Relaxed structures from a DFT study of SnEt4 adsorbed on hydroxylated α-Al2O3(0001), with 15.3 bridging OH per nm²

They can include metastable forms and reference structures, such as a clean host or a free molecule. Learned potentials proposed many of the starting structures, and made any amorphous part.

The free adsorbate (C8H20Sn), relaxed in r2SCAN+rVV10:
29
C8H20Sn
Sn -0.012 0.131 0.347
C 0.824 3.081 0.705
C -0.344 2.158 1.044
H 1.753 2.739 1.167
H 1 3.127 -0.372
H 0.65 4.104 1.049
H -1.271 2.521 0.592
H -0.516 2.125 2.123
C -0.73 0.998 -2.524
C 0.371 0.241 -1.786
H -1.706 0.524 -2.389
H -0.822 2.025 -2.163
H -0.543 1.05 -3.601
H 1.341 0.723 -1.932
H 0.468 -0.778 -2.17
C 1.798 -2.251 1.158
C 1.686 -0.744 1.376
H 2.659 -2.676 1.682
H 1.91 -2.498 0.1
H 0.91 -2.775 1.518
H 1.586 -0.513 2.44
H 2.588 -0.234 1.029
C -1.849 -2.265 -0.368
C -1.762 -1.122 0.642
H -0.981 -2.924 -0.309
H -1.897 -1.892 -1.393
H -2.737 -2.883 -0.206
H -2.646 -0.483 0.58
H -1.729 -1.508 1.664

A slab (Al49C8H41O84Sn), relaxed in r2SCAN+rVV10 with the first 35 atoms held:
183
Lattice="12.5758 0 0 -6.2879 10.891 0 0 0 31" pbc="T T F"
Al 0.001 0 5
Al 8.085 1.556 5
Al 3.594 3.112 5
Al -0.897 4.668 5
Al 7.187 6.224 5
Al 2.696 7.78 5
Al -1.796 9.335 5
O 11.002 0.59 5.137
O 1.299 1.069 5.137
O 3.871 1.453 5.137
O 6.511 2.146 5.137
O 9.383 2.625 5.137
O -0.621 3.009 5.137
O 2.019 3.702 5.137
O 4.892 4.181 5.137
O 7.464 4.565 5.137
O -2.472 5.258 5.137
O 0.401 5.737 5.137
O 2.972 6.121 5.137
O 5.612 6.814 5.137
O -4.091 7.293 5.137
O -1.519 7.677 5.137
O 1.121 8.369 5.137
O 3.994 8.848 5.137
O 6.565 9.233 5.137
O -3.37 9.925 5.137
O -0.498 10.404 5.137
O 2.074 10.789 5.137
Al 5.391 1.038 6.002
Al 0.899 2.594 6.002
Al 8.984 4.149 6.002
Al 4.492 5.705 6.002
Al 0.001 7.261 6.002
Al -4.49 8.817 6.002
Al 3.594 10.373 6.002
Al 2.696 0.519 6.281
Al 10.78 2.075 6.281
Al 6.289 3.631 6.281
Al 1.797 5.187 6.281
Al -2.694 6.743 6.281
Al 5.391 8.299 6.281
Al 0.899 9.854 6.281
O 4.276 0.066 7.281
O 6.789 0.56 7.278
O 9.598 0.933 7.279
O -0.217 1.622 7.281
O 2.297 2.115 7.278
O 5.106 2.489 7.279
O 7.868 3.178 7.28
O 10.382 3.671 7.278
O 0.615 4.045 7.28
O 3.377 4.733 7.28
O 5.891 5.226 7.278
O 8.7 5.601 7.28
O -1.115 6.289 7.282
O 1.398 6.783 7.278
O 4.208 7.156 7.278
O 6.971 7.845 7.28
O -3.092 8.338 7.279
O -0.283 8.712 7.28
O 2.478 9.401 7.279
O 4.992 9.895 7.278
O -4.774 10.268 7.278
Al 0.002 -0.001 8.15
Al 2.696 7.778 8.149
Al 8.086 1.556 8.15
Al 3.594 3.11 8.152
Al -0.897 4.667 8.153
Al 7.187 6.222 8.151
Al -1.795 9.334 8.152
Al 5.387 1.039 8.612
Al 0.896 2.595 8.612
Al 8.98 4.151 8.612
Al 4.488 5.705 8.611
Al -0.003 7.262 8.613
Al -4.492 8.817 8.611
Al 3.59 10.375 8.61
O 8.359 0.12 9.463
O 11.185 0.476 9.47
O 1.112 0.964 9.463
O 3.869 1.677 9.464
O 6.694 2.035 9.468
O 9.196 2.521 9.464
O -0.623 3.232 9.465
O 2.203 3.591 9.468
O 4.705 4.077 9.468
O 7.462 4.788 9.465
O -2.288 5.146 9.47
O 0.214 5.633 9.468
O 2.967 6.343 9.459
O 5.798 6.701 9.465
O 8.299 7.189 9.468
O -1.52 7.901 9.466
O 1.304 8.258 9.469
O 3.806 8.745 9.462
O 6.563 9.455 9.462
O -3.185 9.813 9.467
O -0.684 10.301 9.468
Al 2.696 0.518 10.385
Al 10.78 2.074 10.387
Al 6.289 3.63 10.389
Al 1.798 5.185 10.389
Al -2.693 6.742 10.389
Al 5.389 8.296 10.38
Al 0.9 9.854 10.39
Al 12.556 0.018 10.72
Al 8.062 1.577 10.719
Al 3.571 3.132 10.724
Al -0.92 4.688 10.725
Al 7.165 6.243 10.722
Al 2.673 7.797 10.717
Al -1.818 9.357 10.724
O 4.218 7.319 11.547
O 6.941 0.444 11.613
O 9.604 1.103 11.563
O -0.416 1.541 11.626
O 2.44 2.001 11.602
H 0.337 2.156 11.642
O 5.112 2.656 11.569
O 7.662 3.097 11.63
O -2.043 3.553 11.613
O 0.621 4.213 11.571
O 3.171 4.654 11.63
O 6.04 5.114 11.614
H 3.923 5.269 11.649
O 8.706 5.768 11.57
O -1.321 6.21 11.631
O 1.551 6.668 11.612
O 6.767 7.768 11.627
O -2.943 8.224 11.614
H 7.522 8.382 11.641
O -0.277 8.881 11.573
O 2.278 9.319 11.63
O 5.145 9.776 11.615
H 3.03 9.935 11.643
O -4.766 10.433 11.56
O -2.221 10.878 11.63
H 4.817 0.605 11.653
H 8.415 3.711 11.651
H -0.568 6.824 11.653
H 7.337 0.175 12.446
H 2.804 1.722 12.446
H -1.652 3.265 12.442
H 6.436 4.827 12.441
H 1.948 6.392 12.442
H -2.545 7.94 12.44
H 5.554 9.461 12.425
H 9.74 1.372 12.471
H 5.277 2.912 12.476
H 0.788 4.477 12.475
H 8.875 6.025 12.476
H 4.37 7.553 12.462
H -0.116 9.152 12.476
H -4.588 10.691 12.464
H 11.142 0.614 13.705
H 5.583 7.527 13.928
H 2.668 10.326 14.044
H 1.154 1.034 14.071
H 3.062 8.074 14.063
H -4.677 9.38 14.126
H 8.71 1.14 14.437
H 2.839 0.656 14.476
H 3.371 6.384 14.472
C 9.251 0.231 14.732
C 10.766 0.439 14.716
C 1.8 0.55 14.812
C 3.562 7.418 14.781
C 5.063 7.701 14.877
C -4.861 9.974 15.027
H 11.043 1.314 15.313
H 5.53 7.014 15.59
Sn 5.625 9.689 15.558
H 1.701 1.129 15.734
H 3.065 7.566 15.743
H 2.596 10.852 15.726
H -4.244 9.532 15.815
C 5.386 9.755 17.715
H 4.324 9.891 17.934
H 5.405 7.611 18.098
H 5.893 10.657 18.07
H 6.99 8.361 18.204
C 5.929 8.514 18.418
H 5.825 8.58 19.505

A slab (Al49C8H41O84Sn), relaxed in r2SCAN+rVV10 with the first 35 atoms held:
183
Lattice="12.5758 0 0 -6.2879 10.891 0 0 0 31" pbc="T T F"
Al 0.001 0 5
Al 8.085 1.556 5
Al 3.594 3.112 5
Al -0.897 4.668 5
Al 7.187 6.224 5
Al 2.696 7.78 5
Al -1.796 9.335 5
O 11.002 0.59 5.137
O 1.299 1.069 5.137
O 3.871 1.453 5.137
O 6.511 2.146 5.137
O 9.383 2.625 5.137
O -0.621 3.009 5.137
O 2.019 3.702 5.137
O 4.892 4.181 5.137
O 7.464 4.565 5.137
O -2.472 5.258 5.137
O 0.401 5.737 5.137
O 2.972 6.121 5.137
O 5.612 6.814 5.137
O -4.091 7.293 5.137
O -1.519 7.677 5.137
O 1.121 8.369 5.137
O 3.994 8.848 5.137
O 6.565 9.233 5.137
O -3.37 9.925 5.137
O -0.498 10.404 5.137
O 2.074 10.789 5.137
Al 5.391 1.038 6.002
Al 0.899 2.594 6.002
Al 8.984 4.149 6.002
Al 4.492 5.705 6.002
Al 0.001 7.261 6.002
Al -4.49 8.817 6.002
Al 3.594 10.373 6.002
Al 2.696 0.519 6.281
Al 10.78 2.075 6.281
Al 6.289 3.631 6.28
Al 1.797 5.187 6.281
Al -2.694 6.743 6.281
Al 5.39 8.299 6.281
Al 0.898 9.854 6.281
O 4.275 0.065 7.281
O 6.788 0.559 7.278
O 9.598 0.933 7.28
O -0.217 1.621 7.282
O 2.296 2.115 7.277
O 5.106 2.489 7.278
O 7.869 3.177 7.28
O 10.382 3.67 7.278
O 0.614 4.045 7.279
O 3.376 4.733 7.279
O 5.89 5.227 7.277
O 8.7 5.6 7.278
O -1.114 6.289 7.281
O 1.399 6.783 7.278
O 4.208 7.156 7.279
O 6.969 7.845 7.281
O -3.093 8.338 7.278
O -0.284 8.712 7.279
O 2.478 9.401 7.28
O 4.992 9.895 7.279
O -4.775 10.268 7.28
Al 3.594 3.11 8.148
Al 7.188 6.222 8.15
Al 8.085 1.554 8.151
Al -0.897 4.666 8.152
Al 2.695 7.779 8.15
Al -1.796 9.334 8.152
Al -6.287 10.89 8.153
Al 5.386 1.037 8.611
Al 0.895 2.594 8.612
Al 8.981 4.149 8.611
Al 4.487 5.707 8.61
Al -0.003 7.262 8.612
Al -4.495 8.818 8.612
Al 3.59 10.374 8.612
O 8.359 0.12 9.465
O 11.185 0.477 9.47
O 1.111 0.964 9.467
O 3.865 1.675 9.459
O 6.695 2.032 9.466
O 9.197 2.52 9.468
O -0.623 3.232 9.466
O 2.201 3.591 9.468
O 4.704 4.077 9.461
O 7.461 4.787 9.461
O -2.287 5.145 9.466
O 0.214 5.633 9.468
O 2.968 6.343 9.463
O 5.794 6.699 9.471
O 8.297 7.187 9.463
O -1.522 7.9 9.464
O 1.303 8.258 9.468
O 3.806 8.744 9.465
O 6.563 9.455 9.466
O -3.188 9.813 9.469
O -0.685 10.3 9.468
Al 2.695 0.517 10.389
Al 10.781 2.073 10.389
Al 6.287 3.628 10.378
Al 1.797 5.185 10.39
Al -2.694 6.741 10.385
Al 5.389 8.296 10.388
Al 0.898 9.853 10.389
Al 12.553 0.019 10.725
Al 8.063 1.575 10.723
Al 3.57 3.129 10.715
Al -0.921 4.689 10.724
Al 7.166 6.241 10.72
Al 2.671 7.799 10.719
Al -1.82 9.355 10.725
O 5.114 2.652 11.547
O 6.938 0.445 11.615
O 9.604 1.099 11.57
O -0.424 1.541 11.631
O 2.447 2 11.609
O 7.665 3.099 11.628
O -2.046 3.556 11.613
H 8.421 3.711 11.637
O 0.621 4.213 11.573
O 3.175 4.65 11.628
O 6.046 5.105 11.616
H 3.927 5.268 11.645
O 8.709 5.764 11.558
O -1.323 6.21 11.63
O 1.55 6.666 11.612
O 4.211 7.325 11.565
O 6.767 7.762 11.629
O -2.95 8.223 11.604
H 7.521 8.377 11.648
O -0.279 8.879 11.57
O 2.271 9.32 11.63
O 5.142 9.776 11.614
O -4.769 10.435 11.571
O -2.22 10.877 11.631
H 4.82 0.601 11.652
H 0.33 2.156 11.654
H -0.573 6.828 11.653
H 3.025 9.934 11.651
H 7.334 0.158 12.441
H 2.842 1.724 12.44
H -1.651 3.273 12.441
H 6.47 4.784 12.417
H 1.946 6.399 12.445
H -2.586 7.942 12.447
H 5.536 9.487 12.441
H 9.773 1.356 12.476
H 5.261 2.898 12.459
H 0.78 4.486 12.476
H 8.888 6.018 12.463
H 4.346 7.601 12.472
H -0.113 9.135 12.476
H -4.602 10.7 12.475
H 5.622 6.672 13.699
H 6.351 2.666 13.961
H 3.832 3.266 14.02
H 3.421 5.531 14.047
H 8.612 4.567 14.05
H 8.212 7.118 14.108
H 4.112 1.569 14.431
H 3.203 7.241 14.436
H -2.68 6.694 14.466
C 4.304 2.601 14.748
C 3.728 6.325 14.733
C 5.246 6.509 14.712
C -3.715 6.593 14.817
C 5.804 2.866 14.889
C 8.464 5.126 14.98
H 5.54 7.382 15.304
H 6.238 2.184 15.628
Sn 6.383 4.857 15.55
H 3.781 2.751 15.696
H 9.091 4.638 15.732
H 3.36 6.064 15.729
H -3.785 7.136 15.763
C 6.177 4.938 17.711
H 5.125 5.124 17.943
H 6.099 2.796 18.1
H 6.73 5.815 18.055
H 7.72 3.471 18.182
C 6.671 3.674 18.41
H 6.586 3.748 19.497

A slab (Al49C8H41O84Sn), relaxed in r2SCAN+rVV10 with the first 35 atoms held:
183
Lattice="12.5758 0 0 -6.2879 10.891 0 0 0 31" pbc="T T F"
Al 0.001 0 5
Al 8.085 1.556 5
Al 3.594 3.112 5
Al -0.897 4.668 5
Al 7.187 6.224 5
Al 2.696 7.78 5
Al -1.796 9.335 5
O 11.002 0.59 5.137
O 1.299 1.069 5.137
O 3.871 1.453 5.137
O 6.511 2.146 5.137
O 9.383 2.625 5.137
O -0.621 3.009 5.137
O 2.019 3.702 5.137
O 4.892 4.181 5.137
O 7.464 4.565 5.137
O -2.472 5.258 5.137
O 0.401 5.737 5.137
O 2.972 6.121 5.137
O 5.612 6.814 5.137
O -4.091 7.293 5.137
O -1.519 7.677 5.137
O 1.121 8.369 5.137
O 3.994 8.848 5.137
O 6.565 9.233 5.137
O -3.37 9.925 5.137
O -0.498 10.404 5.137
O 2.074 10.789 5.137
Al 5.391 1.038 6.002
Al 0.899 2.594 6.002
Al 8.984 4.149 6.002
Al 4.492 5.705 6.002
Al 0.001 7.261 6.002
Al -4.49 8.817 6.002
Al 3.594 10.373 6.002
Al 2.696 0.519 6.281
Al 10.78 2.075 6.281
Al 6.289 3.631 6.28
Al 1.797 5.187 6.281
Al -2.694 6.743 6.281
Al 5.39 8.298 6.281
Al 0.899 9.854 6.281
O 4.275 0.065 7.28
O 6.789 0.559 7.278
O 9.598 0.933 7.279
O -0.217 1.622 7.28
O 2.297 2.115 7.278
O 5.106 2.489 7.278
O 7.869 3.177 7.28
O 10.382 3.671 7.279
O 0.614 4.045 7.279
O 3.377 4.733 7.28
O 5.89 5.226 7.277
O 8.7 5.601 7.278
O -1.114 6.289 7.281
O 1.399 6.782 7.279
O 4.207 7.156 7.279
O 6.971 7.845 7.28
O -3.092 8.338 7.278
O -0.283 8.712 7.279
O 2.478 9.4 7.281
O 4.992 9.894 7.279
O -4.775 10.268 7.279
Al 8.086 1.554 8.15
Al 7.188 6.221 8.149
Al 3.595 3.11 8.15
Al -0.897 4.667 8.152
Al 2.696 7.778 8.152
Al -1.795 9.334 8.151
Al -6.287 10.89 8.151
Al 5.388 1.038 8.61
Al 0.895 2.594 8.612
Al 8.982 4.15 8.611
Al 4.489 5.706 8.611
Al -0.003 7.262 8.612
Al -4.495 8.817 8.611
Al 3.59 10.373 8.612
O 8.36 0.12 9.462
O 11.185 0.478 9.469
O 1.11 0.964 9.463
O 3.87 1.676 9.463
O 6.694 2.035 9.466
O 9.197 2.52 9.467
O -0.623 3.232 9.466
O 2.202 3.59 9.469
O 4.704 4.075 9.465
O 7.463 4.788 9.46
O -2.289 5.145 9.469
O 0.213 5.632 9.468
O 2.97 6.343 9.465
O 5.797 6.703 9.464
O 8.299 7.188 9.466
O -1.522 7.9 9.465
O 1.304 8.257 9.47
O 3.806 8.743 9.468
O 6.562 9.455 9.463
O -3.188 9.812 9.467
O -0.685 10.299 9.465
Al 2.692 0.516 10.383
Al 10.781 2.073 10.39
Al 6.29 3.631 10.383
Al 1.796 5.184 10.388
Al -2.694 6.741 10.39
Al 5.39 8.296 10.387
Al 0.899 9.852 10.388
Al 12.553 0.018 10.722
Al 8.063 1.576 10.719
Al 3.572 3.13 10.721
Al -0.921 4.687 10.723
Al 7.165 6.245 10.717
Al 2.672 7.8 10.725
Al -1.82 9.355 10.722
O 6.934 0.444 11.598
H 4.822 0.609 11.62
O 9.602 1.099 11.569
O -0.423 1.539 11.632
O 2.444 1.998 11.599
O 5.113 2.655 11.572
O 7.662 3.097 11.63
O -2.045 3.554 11.613
H 8.414 3.714 11.65
O 0.62 4.213 11.574
O 3.173 4.653 11.629
O 6.037 5.112 11.591
H 3.922 5.274 11.633
O 8.703 5.765 11.568
O -1.322 6.209 11.63
O 1.55 6.665 11.613
O 4.214 7.32 11.569
O 6.762 7.763 11.63
O -2.944 8.224 11.612
O -0.28 8.881 11.572
O 2.27 9.321 11.63
O 5.141 9.777 11.611
O -4.77 10.435 11.568
O -2.218 10.882 11.623
H 0.331 2.153 11.654
H -0.57 6.825 11.652
H 7.514 8.379 11.655
H 3.021 9.937 11.654
H 7.311 0.176 12.439
H 2.824 1.703 12.43
H -1.649 3.268 12.439
H 6.419 4.852 12.432
H 1.948 6.382 12.439
H -2.551 7.939 12.44
H 5.537 9.492 12.438
H 9.765 1.346 12.479
H 5.286 2.927 12.474
H 0.772 4.491 12.477
H 8.863 6.017 12.477
H 4.386 7.57 12.476
H -0.114 9.146 12.477
H -4.621 10.71 12.473
H 5.333 0.716 13.796
H 4.719 4.722 13.796
H 7.493 1.931 14.015
H 2.781 0.382 14.129
H 2.292 2.937 14.076
H 7.205 4.212 14.202
H 1.072 0.784 14.397
H 6.848 5.922 14.468
H 7.755 0.272 14.564
C 2.084 0.894 14.803
C 5.698 0.977 14.792
C 7.211 1.201 14.778
C 5.137 4.608 14.8
C 6.636 4.908 14.826
C 2.457 2.365 14.995
H 4.596 5.325 15.426
H 5.435 0.143 15.45
Sn 4.538 2.656 15.547
H 2.117 0.347 15.748
H 7.585 1.564 15.739
H 1.828 2.825 15.762
H 7.047 4.828 15.835
C 4.76 2.683 17.707
H 5.813 2.506 17.942
H 4.844 4.843 17.974
H 4.207 1.826 18.102
H 3.223 4.177 18.109
C 4.275 3.984 18.338
H 4.37 3.971 19.428

A slab (Al49C8H41O84Sn), relaxed in r2SCAN+rVV10 with the first 35 atoms held:
183
Lattice="12.5758 0 0 -6.2879 10.891 0 0 0 31" pbc="T T F"
Al 0.001 0 5
Al 8.085 1.556 5
Al 3.594 3.112 5
Al -0.897 4.668 5
Al 7.187 6.224 5
Al 2.696 7.78 5
Al -1.796 9.335 5
O 11.002 0.59 5.137
O 1.299 1.069 5.137
O 3.871 1.453 5.137
O 6.511 2.146 5.137
O 9.383 2.625 5.137
O -0.621 3.009 5.137
O 2.019 3.702 5.137
O 4.892 4.181 5.137
O 7.464 4.565 5.137
O -2.472 5.258 5.137
O 0.401 5.737 5.137
O 2.972 6.121 5.137
O 5.612 6.814 5.137
O -4.091 7.293 5.137
O -1.519 7.677 5.137
O 1.121 8.369 5.137
O 3.994 8.848 5.137
O 6.565 9.233 5.137
O -3.37 9.925 5.137
O -0.498 10.404 5.137
O 2.074 10.789 5.137
Al 5.391 1.038 6.002
Al 0.899 2.594 6.002
Al 8.984 4.149 6.002
Al 4.492 5.705 6.002
Al 0.001 7.261 6.002
Al -4.49 8.817 6.002
Al 3.594 10.373 6.002
Al 2.696 0.519 6.281
Al 10.78 2.075 6.281
Al 6.289 3.631 6.281
Al 1.797 5.187 6.281
Al -2.694 6.743 6.281
Al 5.39 8.298 6.281
Al 0.899 9.854 6.281
O 4.275 0.066 7.281
O 6.789 0.559 7.278
O 9.597 0.933 7.279
O -0.216 1.622 7.279
O 2.298 2.116 7.278
O 5.106 2.489 7.28
O 7.869 3.177 7.28
O 10.382 3.67 7.278
O 0.615 4.045 7.28
O 3.377 4.733 7.282
O 5.89 5.227 7.278
O 8.7 5.601 7.279
O -1.114 6.289 7.28
O 1.399 6.782 7.278
O 4.208 7.156 7.28
O 6.97 7.844 7.28
O -3.092 8.339 7.278
O -0.283 8.712 7.279
O 2.479 9.401 7.28
O 4.992 9.895 7.277
O -4.774 10.268 7.279
Al 0.001 -0.001 8.148
Al 8.086 1.555 8.151
Al 3.594 3.111 8.153
Al -0.897 4.666 8.151
Al 7.187 6.222 8.15
Al 2.696 7.778 8.152
Al -1.795 9.334 8.151
Al 5.387 1.038 8.612
Al 0.896 2.595 8.611
Al 8.98 4.15 8.611
Al 4.489 5.706 8.613
Al -0.001 7.261 8.611
Al -4.494 8.818 8.611
Al 3.591 10.373 8.611
O 8.36 0.121 9.463
O 11.185 0.48 9.466
O 1.112 0.965 9.463
O 3.868 1.676 9.466
O 6.694 2.034 9.468
O 9.196 2.521 9.467
O -0.622 3.232 9.465
O 2.203 3.589 9.47
O 4.705 4.076 9.469
O 7.459 4.788 9.46
O -2.286 5.145 9.466
O 0.215 5.632 9.468
O 2.971 6.344 9.466
O 5.796 6.702 9.47
O 8.298 7.189 9.466
O -1.522 7.898 9.463
O 1.307 8.257 9.466
O 3.807 8.744 9.467
O 6.561 9.455 9.461
O -3.187 9.81 9.471
O -0.685 10.299 9.463
Al 2.695 0.516 10.387
Al 10.78 2.074 10.388
Al 6.289 3.63 10.388
Al 1.799 5.185 10.389
Al -2.694 6.74 10.384
Al 5.39 8.297 10.388
Al 0.9 9.852 10.384
Al 12.552 0.02 10.715
Al 8.062 1.576 10.724
Al 3.57 3.13 10.726
Al -0.919 4.687 10.723
Al 7.167 6.243 10.721
Al 2.673 7.801 10.723
Al -1.816 9.352 10.723
O 6.933 0.444 11.604
H 4.826 0.603 11.643
O 9.603 1.1 11.569
O -0.421 1.539 11.629
O 2.445 1.996 11.612
H 0.333 2.154 11.648
O 5.112 2.656 11.571
O 7.662 3.098 11.629
O -2.042 3.555 11.613
H 8.414 3.713 11.647
O 0.622 4.211 11.57
O 3.17 4.652 11.632
O 6.044 5.113 11.615
O 8.712 5.761 11.55
O -1.317 6.21 11.631
O 1.549 6.668 11.613
H -0.561 6.821 11.64
O 4.215 7.324 11.571
O 6.768 7.768 11.63
O -2.935 8.22 11.622
H 7.516 8.389 11.64
O -0.27 8.874 11.555
O 2.271 9.322 11.629
O 5.139 9.781 11.606
O -4.77 10.433 11.556
O -2.214 10.876 11.628
H 3.923 5.267 11.653
H 3.023 9.939 11.65
H 7.303 0.16 12.444
H 2.826 1.714 12.447
H -1.641 3.265 12.436
H 6.448 4.826 12.438
H 1.944 6.384 12.44
H -2.516 7.899 12.426
H 5.526 9.515 12.444
H 9.767 1.359 12.475
H 5.278 2.918 12.476
H 0.788 4.472 12.475
H 8.875 5.98 12.467
H 4.382 7.585 12.476
H -0.086 9.12 12.461
H -4.637 10.705 12.464
H 8.067 7.222 13.803
H -3.331 10.516 13.861
H -0.779 10.37 14.017
H -0.775 7.792 14.063
H 6.941 9.401 14.176
H 0.52 0.267 14.311
H 0.821 9.713 14.412
H -3.367 6.054 14.498
C 8.501 6.856 14.739
C -0.219 9.786 14.754
C -5.317 10.268 14.766
C -3.791 10.351 14.841
C -0.838 8.403 14.97
H 6.836 5.523 15.209
H 2.813 0.287 15.483
Sn -2.925 8.5 15.572
C 7.399 6.345 15.664
H -0.296 7.853 15.744
H -0.211 10.371 15.677
H -5.76 10.158 15.759
H 6.681 7.133 15.902
H 7.8 5.978 16.611
C -3.036 8.451 17.738
H -4.082 8.575 18.03
H -2.736 7.453 18.07
H -1.108 9.395 18.113
H -2.453 10.527 18.064
C -2.159 9.523 18.382
H -2.218 9.5 19.474

The free adsorbate (C8H20Sn), relaxed in r2SCAN+rVV10:
29
C8H20Sn
Sn 0.205 -0.066 -0.347
C 2.766 1.637 -0.072
C 2.304 0.334 -0.72
H 2.203 2.495 -0.448
H 2.631 1.616 1.012
H 3.824 1.837 -0.263
H 2.881 -0.514 -0.342
H 2.459 0.359 -1.801
C 0.771 -0.781 2.601
C -0.125 0.149 1.787
H 0.587 -1.83 2.358
H 1.829 -0.588 2.41
H 0.611 -0.666 3.677
H 0.053 1.194 2.053
H -1.181 -0.047 1.993
C -2.342 1.682 -0.661
C -1.053 1.35 -1.411
H -2.962 2.395 -1.212
H -2.134 2.122 0.317
H -2.949 0.791 -0.487
H -1.274 0.925 -2.394
H -0.466 2.254 -1.589
C -1.837 -2.337 -0.837
C -0.335 -2.083 -0.934
H -2.4 -1.659 -1.484
H -2.205 -2.189 0.181
H -2.1 -3.357 -1.131
H 0.22 -2.78 -0.301
H 0.02 -2.241 -1.956
